Relaxed structures from a DFT study of the asymmetric 61.9° grain boundary (1 -5 5)/(-7 -1 1) (Σ17) in fluorite NiSi2

They can include metastable forms and reference structures, such as a clean host or a free molecule. Learned potentials proposed many of the starting structures, and made any amorphous part.

A form of the boundary (84 Ni and 168 Si atoms), relaxed in r2SCAN:
252
Lattice="7.6171 0 -0.0017 1.9043 13.5992 0.0091 1.9037 3.4239 32.2821" pbc="T T T"
Si 2.856 8.121 0.176
Si 6.664 8.125 0.151
Si 6.67 10.795 0.521
Si 2.854 10.786 0.551
Ni 4.759 12.118 0.748
Ni 8.573 12.141 0.772
Si 2.867 13.479 0.946
Si 6.655 13.478 0.948
Si 0.955 2.547 1.317
Si 4.757 2.557 1.328
Ni 6.667 3.884 1.512
Ni 2.851 3.885 1.551
Si 0.95 5.209 1.732
Si 4.76 5.204 1.727
Si 4.763 7.849 2.083
Si 8.567 7.85 2.084
Ni 2.859 9.163 2.239
Ni 6.663 9.187 2.192
Si 4.759 10.515 2.425
Si 8.571 10.509 2.422
Si 4.763 13.23 2.802
Si 8.572 13.257 2.821
Ni 0.982 0.981 3
Ni 4.735 0.979 2.999
Si 6.667 2.26 3.199
Si 2.858 2.332 3.307
Si 2.852 4.931 3.649
Si 6.664 4.903 3.607
Ni 4.77 6.255 3.811
Ni 8.555 6.261 3.815
Si 6.662 7.624 3.936
Si 2.856 7.604 4.007
Si 6.665 10.329 4.243
Si 2.857 10.326 4.263
Ni 4.761 11.627 4.44
Ni 8.57 11.623 4.429
Si 2.856 12.928 4.652
Si 6.667 12.928 4.652
Si 0.983 1.984 5.158
Si 4.737 1.985 5.156
Ni 6.667 3.237 5.245
Ni 2.858 3.429 5.463
Si 4.855 4.707 5.619
Si 8.478 4.709 5.619
Si 4.808 7.486 5.791
Si 8.509 7.489 5.792
Ni 2.85 8.823 5.915
Ni 6.658 8.807 5.879
Si 4.763 10.067 6.209
Si 8.555 10.07 6.207
Si 4.761 12.591 6.608
Si 8.568 12.588 6.601
Ni 2.854 13.879 6.676
Ni 6.67 13.88 6.674
Si 2.863 1.615 6.963
Si 6.671 1.65 6.972
Si 6.66 4.286 7.361
Si 2.849 4.68 7.448
Si 1.654 7.015 7.918
Si 4.038 7.009 7.916
Si 2.844 9.615 8.121
Si 6.655 9.557 8.094
Ni 4.763 11.009 8.306
Ni 8.545 11.009 8.307
Si 6.654 12.445 8.567
Si 2.844 12.451 8.569
Ni 4.773 4.877 8.743
Ni 8.533 4.881 8.741
Si 6.597 1.244 9.315
Si 2.785 1.262 9.299
Ni 4.728 8.75 9.41
Ni 8.582 8.748 9.411
Si 0.923 2.811 9.69
Si 4.74 2.811 9.692
Si 2.841 4.753 10.031
Si 6.651 4.821 10.045
Ni 4.735 12.725 10.119
Ni 8.548 12.717 10.129
Si 4.787 6.644 10.297
Si 8.522 6.644 10.3
Si 6.654 8.564 10.623
Si 2.847 8.593 10.687
Si 4.744 10.521 10.879
Si 8.558 10.516 10.882
Ni 2.854 2.736 11.121
Ni 6.663 2.751 11.113
Si 2.837 12.408 11.384
Si 6.643 12.405 11.377
Ni 2.849 6.447 11.64
Ni 6.654 6.477 11.706
Si 4.752 14.167 11.88
Si 8.56 14.171 11.879
Si 0.944 2.494 12.33
Si 4.76 2.489 12.329
Ni 2.845 10.268 12.302
Ni 6.65 10.252 12.27
Si 2.85 4.383 12.679
Si 6.659 4.389 12.677
Si 4.742 6.232 12.969
Si 8.571 6.23 12.964
Ni 2.847 13.931 13.211
Ni 6.657 13.924 13.209
Si 2.85 8.134 13.255
Si 6.655 8.15 13.27
Si 4.755 9.986 13.58
Si 8.551 9.987 13.578
Ni 4.756 4.136 13.991
Ni 8.564 4.139 13.996
Si 2.848 11.79 14.031
Si 6.657 11.779 14.02
Si 4.752 13.678 14.475
Si 8.559 13.676 14.476
Ni 4.746 7.883 14.608
Ni 8.57 7.881 14.595
Si 0.949 1.974 14.848
Si 4.756 1.971 14.847
Si 2.853 3.882 15.276
Si 6.658 3.886 15.274
Ni 4.756 11.518 15.346
Ni 8.56 11.516 15.348
Si 4.759 5.777 15.619
Si 8.567 5.78 15.621
Si 2.848 7.622 15.946
Si 6.663 7.618 15.933
Ni 2.852 1.72 16.132
Ni 6.661 1.726 16.139
Si 4.755 9.428 16.347
Si 8.57 9.424 16.334
Si 2.851 11.266 16.659
Si 6.659 11.269 16.661
Ni 2.858 5.53 16.933
Ni 6.661 5.528 16.935
Si 4.759 13.16 17.006
Si 8.564 13.164 17.004
Si 6.661 15.075 17.433
Si 10.468 15.072 17.432
Ni 2.848 9.165 17.685
Ni 6.672 9.162 17.673
Si 2.858 3.369 17.804
Si 6.666 3.368 17.805
Si 8.57 5.256 18.249
Si 4.761 5.266 18.26
Ni 2.854 12.906 18.284
Ni 6.662 12.909 18.289
Si 2.867 7.059 18.702
Si 6.663 7.059 18.7
Si 4.763 8.896 19.01
Si 8.568 8.912 19.025
Ni 4.761 3.122 19.071
Ni 8.571 3.115 19.069
Si 2.847 10.816 19.316
Si 6.675 10.814 19.311
Si 4.758 12.657 19.604
Si 8.568 12.663 19.601
Si 10.474 14.552 19.95
Ni 4.768 6.793 20.01
Ni 8.573 6.778 19.978
Si 6.658 14.557 19.952
Si 2.858 2.875 20.401
Si 6.666 2.879 20.4
Ni 4.763 10.569 20.574
Ni 8.569 10.599 20.64
Si 4.775 4.641 20.903
Si 8.58 4.638 20.896
Ni 4.754 14.294 21.167
Ni 8.564 14.31 21.159
Si 2.86 6.53 21.398
Si 6.674 6.525 21.401
Si 8.571 8.453 21.593
Si 4.764 8.482 21.657
Si 2.896 10.402 21.98
Si 6.631 10.402 21.983
Ni 2.87 4.329 22.151
Ni 6.683 4.321 22.161
Si 4.767 12.225 22.235
Si 8.577 12.293 22.249
Si 6.677 14.235 22.588
Si 10.495 14.234 22.59
Ni 2.835 8.298 22.87
Ni 6.69 8.296 22.87
Si 4.821 15.802 22.965
Si 8.633 15.784 22.981
Ni 2.885 12.165 23.539
Ni 6.644 12.169 23.537
Si 4.763 4.6 23.713
Si 8.574 4.595 23.711
Ni 2.873 6.037 23.973
Ni 6.655 6.037 23.974
Si 8.574 7.431 24.159
Si 4.762 7.489 24.186
Si 7.38 10.037 24.364
Si 9.763 10.031 24.362
Si 8.569 12.366 24.832
Si 4.758 12.76 24.919
Si 4.747 15.396 25.308
Si 8.554 15.431 25.317
Ni 4.748 3.166 25.606
Ni 8.563 3.167 25.604
Si 2.85 4.458 25.679
Si 6.657 4.455 25.672
Si 2.863 6.976 26.073
Si 6.655 6.979 26.071
Ni 4.76 8.239 26.401
Ni 8.568 8.223 26.366
Si 2.909 9.557 26.488
Si 6.609 9.56 26.489
Si 2.94 12.337 26.661
Si 6.563 12.338 26.661
Ni 8.559 13.617 26.817
Ni 4.75 13.809 27.035
Si 6.681 15.061 27.125
Si 10.435 15.061 27.122
Si 4.751 4.118 27.628
Si 8.562 4.118 27.628
Ni 6.657 5.419 27.84
Ni 2.847 5.423 27.851
Si 4.753 6.717 28.037
Si 8.561 6.72 28.017
Si 4.756 9.422 28.344
Si 8.562 9.442 28.273
Ni 2.863 10.785 28.465
Ni 6.647 10.791 28.469
Si 8.566 12.114 28.631
Si 4.754 12.143 28.673
Si 8.559 14.714 28.973
Si 4.751 14.786 29.081
Ni 6.683 16.067 29.281
Ni 10.435 16.065 29.28
Si 2.846 3.789 29.46
Si 6.655 3.816 29.479
Si 2.847 6.537 29.858
Si 6.659 6.531 29.855
Ni 8.559 7.883 30.041
Ni 4.755 7.859 30.089
Si 2.851 9.196 30.197
Si 6.655 9.197 30.197
Si 10.468 11.837 30.549
Si 6.657 11.841 30.553
Ni 8.567 13.161 30.729
Ni 4.751 13.161 30.768
Si 6.661 14.489 30.952
Si 10.463 14.499 30.963
Si 4.763 3.567 31.333
Si 8.551 3.567 31.334
Ni 2.845 4.904 31.508
Ni 6.659 4.928 31.532
Si 8.564 6.26 31.729
Si 4.748 6.251 31.759
Si 4.753 8.921 32.129
Si 8.562 8.925 32.104
Ni 2.856 10.223 32.282
Ni 6.664 10.223 32.282

A form of the boundary (86 Ni and 172 Si atoms), relaxed in r2SCAN:
258
Lattice="7.6171 0 0 1.9043 13.5992 -0.0092 -3.7982 4.7624 33.1506" pbc="T T T"
Ni 0 0 0
Ni 3.809 0 0
Si 1.903 1.348 0.201
Si 5.711 1.346 0.198
Si 1.904 4.026 0.578
Si 5.716 4.019 0.577
Ni 3.814 5.349 0.726
Ni 7.616 5.358 0.731
Si 1.909 6.665 0.973
Si 5.712 6.671 0.976
Si 1.907 9.31 1.338
Si 5.715 9.313 1.341
Ni 3.81 10.641 1.473
Ni 7.621 10.641 1.464
Si 1.906 11.963 1.677
Si 5.714 11.962 1.676
Si 0.006 1.074 2.08
Si 3.808 1.074 2.078
Ni 1.908 2.437 2.269
Ni 5.715 2.424 2.275
Si 3.813 3.781 2.46
Si 7.618 3.779 2.457
Si 3.815 6.408 2.827
Si 7.618 6.412 2.831
Ni 1.911 7.723 3.063
Ni 5.713 7.729 3.069
Si 3.811 9.066 3.209
Si 7.621 9.062 3.199
Si 3.811 11.705 3.563
Si 7.62 11.708 3.558
Ni 1.914 13.022 3.722
Ni 5.709 13.023 3.72
Si 1.906 0.738 3.871
Si 5.715 0.728 3.891
Si 1.908 3.476 4.343
Si 5.713 3.463 4.349
Ni 3.814 4.864 4.564
Ni 7.616 4.853 4.557
Si 1.899 6.229 4.84
Si 5.722 6.232 4.843
Si 5.725 8.849 5.181
Si 1.898 8.854 5.167
Ni 7.619 10.139 5.17
Ni 3.812 10.155 5.194
Si 1.89 11.436 5.533
Si 5.731 11.437 5.533
Si 1.905 13.992 5.833
Si 5.713 13.991 5.832
Ni 1.905 1.724 5.907
Ni 5.713 1.714 5.939
Si 0.003 3.059 6.083
Si 3.809 3.06 6.084
Si 3.802 6.05 6.63
Si 0.009 6.057 6.63
Ni 1.887 7.424 6.991
Ni 5.733 7.417 7.022
Si 3.809 8.739 7.09
Si 7.62 8.909 7.154
Si 3.807 11.087 7.499
Ni 1.915 12.448 7.607
Ni 5.702 12.447 7.607
Si 7.616 13.735 7.678
Si 3.809 13.892 7.744
Si 1.906 2.92 7.893
Si 5.714 2.987 7.891
Ni 0.01 4.236 7.965
Ni 3.801 4.24 7.966
Si 1.901 5.444 8.328
Si 5.718 5.422 8.3
Si 7.618 11.094 8.467
Si 1.908 7.722 9.272
Si 5.727 7.796 9.3
Si 2.019 13.719 9.472
Si 5.601 13.73 9.468
Ni 1.905 1.623 9.713
Si 5.715 1.61 9.724
Ni 1.823 11.534 10.08
Ni 5.808 11.553 10.077
Si 0.573 3.709 10.152
Si 3.234 3.711 10.151
Si 5.717 5.626 10.609
Ni 1.908 5.7 10.563
Si 0.051 7.264 10.772
Si 3.772 7.261 10.759
Si 1.916 9.435 10.947
Si 5.709 9.469 10.971
Ni -0.103 1.603 11.143
Ni 3.915 1.609 11.143
Si 3.815 11.197 11.243
Si 7.621 11.183 11.365
Ni 3.915 5.249 11.911
Ni -0.098 5.254 11.914
Si 1.885 12.98 11.878
Si 5.736 12.987 11.877
Si 3.811 14.875 12.207
Ni 0.001 9.018 12.334
Ni 3.818 9.004 12.32
Si 7.619 14.902 12.433
Si -0.05 3.157 12.759
Si 3.863 3.157 12.763
Si 1.909 5.069 13.004
Ni 3.813 12.697 13.136
Si 5.717 4.979 13.206
Ni 0.002 12.698 13.233
Si -0.007 6.943 13.436
Si 3.827 6.939 13.432
Si 1.917 8.763 13.644
Si 5.71 8.749 13.664
Ni 1.906 2.881 13.971
Si 3.813 10.576 14.022
Si 0.003 10.565 14.074
Ni 5.717 2.856 14.163
Si 5.692 12.45 14.479
Si 1.932 12.455 14.478
Ni 1.91 6.705 14.735
Ni 5.718 6.692 14.805
Si 3.811 14.316 14.821
Si 0.004 14.293 14.927
Si 0.047 2.623 15.326
Si 3.769 2.621 15.324
Ni 1.927 10.32 15.379
Ni 5.7 10.311 15.389
Si 1.909 4.545 15.606
Si 5.72 4.542 15.717
Si 0.027 6.428 16.063
Si 3.793 6.429 16.063
Ni 1.952 14.045 16.19
Ni 5.673 14.044 16.185
Si 1.914 8.262 16.438
Si 5.713 8.264 16.472
Si 0.01 10.075 16.682
Si 3.809 10.077 16.716
Ni 0.05 4.295 16.968
Ni 3.772 4.294 16.964
Si 1.93 11.91 17.091
Si 5.697 11.911 17.091
Si 0.003 13.797 17.437
Si 3.814 13.794 17.548
Ni 0.023 8.028 17.765
Ni 3.797 8.019 17.775
Si 1.954 15.718 17.83
Si 5.676 15.716 17.828
Si 5.72 4.046 18.227
Si 1.912 4.023 18.333
Ni 0.005 11.647 18.349
Ni 3.813 11.634 18.419
Si 0.031 5.89 18.675
Si 3.791 5.884 18.676
Ni 0.006 15.483 18.991
Si 1.91 7.763 19.132
Si 5.72 7.774 19.08
Ni 3.817 15.458 19.182
Si 0.013 9.59 19.49
Si 3.806 9.576 19.509
Si 1.897 11.4 19.722
Si 5.73 11.396 19.717
Ni 5.721 5.641 19.921
Si 0.007 13.36 19.948
Ni 1.911 5.642 20.018
Si 3.814 13.27 20.149
Si 1.86 15.182 20.391
Si 5.773 15.182 20.395
Si -1.896 3.437 20.721
Ni 1.905 9.335 20.834
Ni 5.722 9.321 20.82
Si 1.912 3.464 20.946
Ni 1.808 13.09 21.243
Ni 5.821 13.085 21.239
Si -0.013 5.352 21.277
Si 3.838 5.359 21.276
Si -1.898 7.156 21.788
Si 1.908 7.142 21.911
Ni 1.809 16.73 22.011
Ni 5.826 16.736 22.011
Si 0.014 8.87 22.183
Si 3.807 8.904 22.207
Si 1.951 11.078 22.395
Si 5.672 11.075 22.382
Si 0.006 12.713 22.545
Ni 3.815 12.639 22.591
Si 2.489 14.628 23.003
Si 5.151 14.63 23.001
Ni -0.085 6.786 23.077
Ni 3.9 6.805 23.074
Si 0.008 16.729 23.43
Ni 3.819 16.716 23.44
Si 0.123 4.609 23.686
Si 3.704 4.62 23.682
Si -0.004 10.543 23.854
Si 3.815 10.617 23.882
Si -1.895 7.245 24.686
Si 3.822 12.895 24.825
Si 0.006 12.917 24.854
Ni 1.922 14.099 25.188
Ni 5.713 14.103 25.189
Si 0.009 15.352 25.263
Si 3.817 15.419 25.261
Si 1.914 4.447 25.409
Si -1.893 4.604 25.476
Ni 0.021 5.892 25.547
Ni 3.809 5.892 25.546
Si 1.916 7.252 25.655
Si -1.897 9.43 25.999
Si 1.915 9.6 26.063
Ni -0.01 10.922 26.132
Ni 3.836 10.915 26.163
Si 1.921 12.289 26.523
Si 5.715 12.282 26.524
Si 1.914 15.279 27.07
Si 5.72 15.28 27.071
Ni 0.01 16.625 27.215
Ni 3.818 16.615 27.247
Si 0.01 4.348 27.322
Si 3.819 4.347 27.321
Si -0.007 6.902 27.62
Si 3.833 6.903 27.621
Ni -1.895 8.201 27.983
Ni 1.912 8.184 27.96
Si -0.002 9.49 27.973
Si 3.825 9.485 27.986
Si 0.001 12.107 28.311
Si 3.824 12.11 28.314
Ni -1.893 13.486 28.597
Ni 1.91 13.475 28.59
Si 0.01 14.876 28.805
Si 3.816 14.863 28.81
Si 0.009 17.612 29.263
Si 3.817 17.602 29.283
Ni 0.015 5.316 29.434
Ni 3.809 5.317 29.432
Si -1.897 6.631 29.596
Si 1.912 6.634 29.591
Si 1.913 9.273 29.945
Si -1.898 9.277 29.955
Ni 0.01 10.61 30.085
Ni 3.812 10.616 30.091
Si -1.895 11.927 30.322
Si 1.909 11.931 30.327
Si -1.894 14.56 30.697
Si 1.91 14.558 30.694
Ni 0.009 15.915 30.878
Ni 3.815 15.902 30.885
Si 1.915 17.265 31.076
Si 5.718 17.265 31.074
Si 0.009 6.377 31.478
Si 3.817 6.376 31.477
Ni -1.898 7.698 31.689
Ni 1.913 7.698 31.681
Si 0.008 9.027 31.813
Si 3.816 9.029 31.816
Si 0.012 11.668 32.178
Si 3.814 11.675 32.18
Ni -1.892 12.981 32.423
Ni 1.91 12.99 32.427
Si 0.007 14.32 32.577
Si 3.819 14.313 32.576
Si 0.012 16.993 32.956
Si 3.82 16.991 32.953

A form of the boundary (84 Ni and 168 Si atoms), relaxed in r2SCAN:
252
Lattice="7.6171 0 -0.0012 1.9043 13.5992 -0.0143 -0.0152 -0.5321 32.3769" pbc="T T T"
Si 2.855 8.128 0.171
Si 6.666 8.133 0.163
Ni 4.759 9.462 0.337
Ni 8.571 9.464 0.341
Si 2.857 10.793 0.587
Si 6.664 10.792 0.579
Si 2.858 13.456 0.984
Si 6.665 13.454 0.978
Ni 2.857 1.188 1.082
Ni 6.665 1.189 1.072
Si 0.953 2.5 1.308
Si 4.761 2.499 1.308
Si 0.952 5.221 1.709
Si 4.762 5.222 1.712
Ni 2.855 6.576 1.9
Ni 6.667 6.584 1.888
Si 4.758 7.918 2.088
Si 8.572 7.923 2.094
Si 4.759 10.523 2.442
Si 8.573 10.525 2.445
Ni 2.858 11.84 2.678
Ni 6.665 11.833 2.665
Si 4.762 13.186 2.806
Si 8.569 13.183 2.792
Si 2.856 2.253 3.197
Si 6.667 2.253 3.187
Ni 0.952 3.575 3.339
Ni 4.761 3.57 3.339
Si 2.857 4.873 3.513
Si 6.663 4.871 3.487
Si 2.856 7.592 3.983
Si 6.668 7.614 3.972
Ni 4.755 8.987 4.188
Ni 8.58 9.001 4.202
Si 2.864 10.382 4.475
Si 6.664 10.377 4.47
Ni 6.668 0.659 4.749
Ni 2.855 0.665 4.768
Si 2.859 12.993 4.798
Si 6.668 12.997 4.774
Si 0.946 1.96 5.15
Si 4.766 1.955 5.151
Si 0.942 4.501 5.468
Si 4.769 4.498 5.466
Ni 6.663 5.849 5.523
Ni 2.858 5.823 5.581
Si 4.76 7.181 5.702
Si 8.573 7.179 5.703
Si 4.752 10.219 6.244
Si 8.587 10.245 6.26
Ni 6.658 11.599 6.614
Ni 2.87 11.589 6.651
Si 8.574 13.038 6.728
Si 4.765 13.062 6.756
Ni 0.92 2.965 7.246
Ni 4.783 2.956 7.244
Si 2.853 4.23 7.308
Si 6.659 4.394 7.337
Si 2.861 7.133 7.521
Si 6.665 7.052 7.499
Ni 4.775 8.383 7.57
Ni 8.561 8.386 7.57
Si 6.67 9.593 7.842
Si 6.659 1.569 8.041
Si 2.854 9.575 7.956
Si 2.85 1.611 8.063
Si 6.606 11.837 8.896
Si 3.128 12.005 8.901
Si 4.866 4.214 9.084
Si 0.837 4.26 9.079
Si 2.854 5.727 9.348
Ni 6.654 5.741 9.316
Ni 4.753 1.946 9.619
Ni 0.936 2.025 9.626
Si 5.251 7.687 9.714
Si 8.053 7.754 9.717
Si 6.573 9.779 10.239
Si 3.014 9.965 10.235
Si 8.655 11.579 10.22
Ni 4.866 11.554 10.394
Si 1.002 -0.046 10.649
Si 4.617 -0.14 10.672
Ni 1.043 5.723 10.762
Ni 4.65 5.659 10.763
Si 6.652 1.683 10.883
Si 2.84 1.751 10.901
Ni 8.576 9.49 11.384
Si 4.74 3.438 11.463
Si 0.947 3.487 11.467
Ni 4.773 9.271 11.491
Si 6.661 5.403 11.854
Ni 8.545 13.166 11.935
Si 2.839 5.433 12.044
Ni 4.702 13.347 12.109
Si 8.598 7.348 12.325
Si 4.733 7.234 12.38
Si 2.846 9.133 12.699
Si 6.689 9.175 12.74
Ni 2.846 3.237 12.801
Ni 6.651 3.229 12.763
Si 4.754 11.124 12.875
Si 8.551 11.099 13.001
Si 2.82 12.931 13.316
Si 6.642 12.943 13.298
Ni 6.689 7.008 13.634
Si 6.65 1.121 13.685
Ni 2.832 7.042 13.725
Si 2.836 1.179 13.802
Si 0.932 2.986 14.084
Si 4.755 2.992 14.095
Ni 2.859 10.817 14.288
Ni 6.641 10.854 14.336
Si 6.665 4.847 14.459
Si 2.839 4.852 14.499
Si 4.77 6.776 14.933
Si 8.553 6.759 14.953
Ni 0.902 0.894 15.066
Ni 4.781 0.888 15.062
Si 2.849 8.709 15.293
Si 6.651 8.692 15.264
Si 4.737 10.562 15.603
Si 8.574 10.573 15.604
Ni 0.95 4.563 15.799
Ni 4.747 4.597 15.785
Si 2.849 12.387 15.992
Si 6.658 12.4 16.037
Si 2.843 0.633 16.339
Si 6.652 0.647 16.384
Ni 4.754 8.437 16.592
Ni 8.551 8.471 16.577
Si 0.927 2.461 16.772
Si 4.764 2.472 16.773
Si 2.85 4.342 17.112
Si 6.652 4.325 17.083
Ni 4.72 12.145 17.315
Ni 8.599 12.139 17.31
Si 0.948 6.274 17.423
Si 4.731 6.258 17.444
Si 2.836 8.186 17.917
Si 6.662 8.181 17.878
Ni 2.86 2.18 18.04
Ni 6.642 2.217 18.088
Si 4.746 10.042 18.281
Si 8.569 10.048 18.293
Si 6.665 11.854 18.575
Ni 2.812 6.026 18.742
Ni 6.669 5.992 18.652
Si 2.851 11.913 18.692
Si 2.859 0.091 19.078
Si 6.681 0.103 19.061
Si 0.95 1.934 19.375
Si 4.747 1.91 19.502
Si 2.812 3.859 19.636
Ni 2.85 9.805 19.614
Ni 6.655 9.797 19.575
Si 6.655 3.901 19.677
Si 4.768 5.8 19.996
Si 0.903 5.686 20.051
Ni 4.799 -0.313 20.267
Si 6.662 7.601 20.332
Ni 0.956 -0.132 20.441
Si 2.84 7.631 20.523
Ni 4.728 3.763 20.885
Si 8.554 9.547 20.909
Si 4.761 9.596 20.914
Ni 0.925 3.544 20.992
Si 6.661 11.283 21.475
Si 2.849 11.35 21.493
Ni 8.458 7.311 21.615
Ni 4.851 7.375 21.613
Si 8.499 13.08 21.728
Si 4.884 13.174 21.704
Ni 4.635 1.479 21.982
Si 6.487 3.069 22.142
Si 2.928 3.255 22.137
Si 0.846 1.454 22.156
Si 1.448 5.28 22.66
Si 4.25 5.346 22.662
Ni 8.565 11.009 22.751
Ni 4.748 11.087 22.757
Si 6.647 7.307 23.028
Ni 2.847 7.293 23.06
Si 4.635 8.82 23.292
Si 8.664 8.774 23.297
Si 6.373 1.029 23.476
Si 2.895 1.196 23.48
Si 6.651 11.423 24.313
Si 2.842 11.465 24.336
Si 6.647 3.459 24.421
Si 2.831 3.441 24.534
Ni 0.94 4.648 24.807
Ni 4.726 4.651 24.806
Si 6.64 5.901 24.856
Si 2.836 5.982 24.877
Si 2.843 8.64 25.04
Si 6.648 8.803 25.068
Ni 4.718 10.078 25.132
Ni 8.581 10.068 25.13
Si 0.927 -0.004 25.649
Si 4.736 -0.028 25.621
Ni 6.631 1.445 25.725
Ni 2.843 1.435 25.762
Si 0.914 2.789 26.116
Si 4.749 2.815 26.133
Si 0.928 5.855 26.673
Si 4.741 5.853 26.675
Ni 6.643 7.21 26.795
Ni 2.838 7.185 26.853
Si 4.732 8.535 26.91
Si 8.559 8.533 26.909
Si 4.735 11.078 27.226
Si 8.555 11.073 27.227
Si 2.833 0.036 27.602
Si 6.642 0.041 27.578
Ni 2.833 12.374 27.628
Ni 6.646 12.369 27.608
Si 2.837 2.657 27.906
Si 6.637 2.652 27.901
Ni 0.921 4.033 28.175
Ni 4.746 4.046 28.189
Si 2.833 5.42 28.405
Si 6.645 5.442 28.393
Si 2.838 8.163 28.889
Si 6.644 8.161 28.864
Ni 4.74 9.463 29.037
Ni 8.549 9.459 29.037
Si 2.834 10.781 29.189
Si 6.645 10.781 29.179
Si 4.739 -0.152 29.57
Si 0.932 -0.15 29.584
Ni 2.836 1.2 29.712
Ni 6.643 1.194 29.698
Si 0.928 2.508 29.932
Si 4.742 2.51 29.934
Si 0.929 5.111 30.282
Si 4.743 5.116 30.289
Ni 2.834 6.45 30.488
Ni 6.646 6.458 30.476
Si 4.739 7.811 30.664
Si 8.549 7.813 30.668
Si 4.74 10.534 31.068
Si 8.548 10.534 31.068
Ni 2.836 11.845 31.304
Ni 6.644 11.846 31.294
Si 2.836 -0.421 31.398
Si 6.643 -0.422 31.392
Si 2.837 2.242 31.798
Si 6.644 2.241 31.789
Ni 0.93 3.569 32.035
Ni 4.742 3.572 32.039
Si 2.835 4.901 32.213
Si 6.646 4.906 32.205
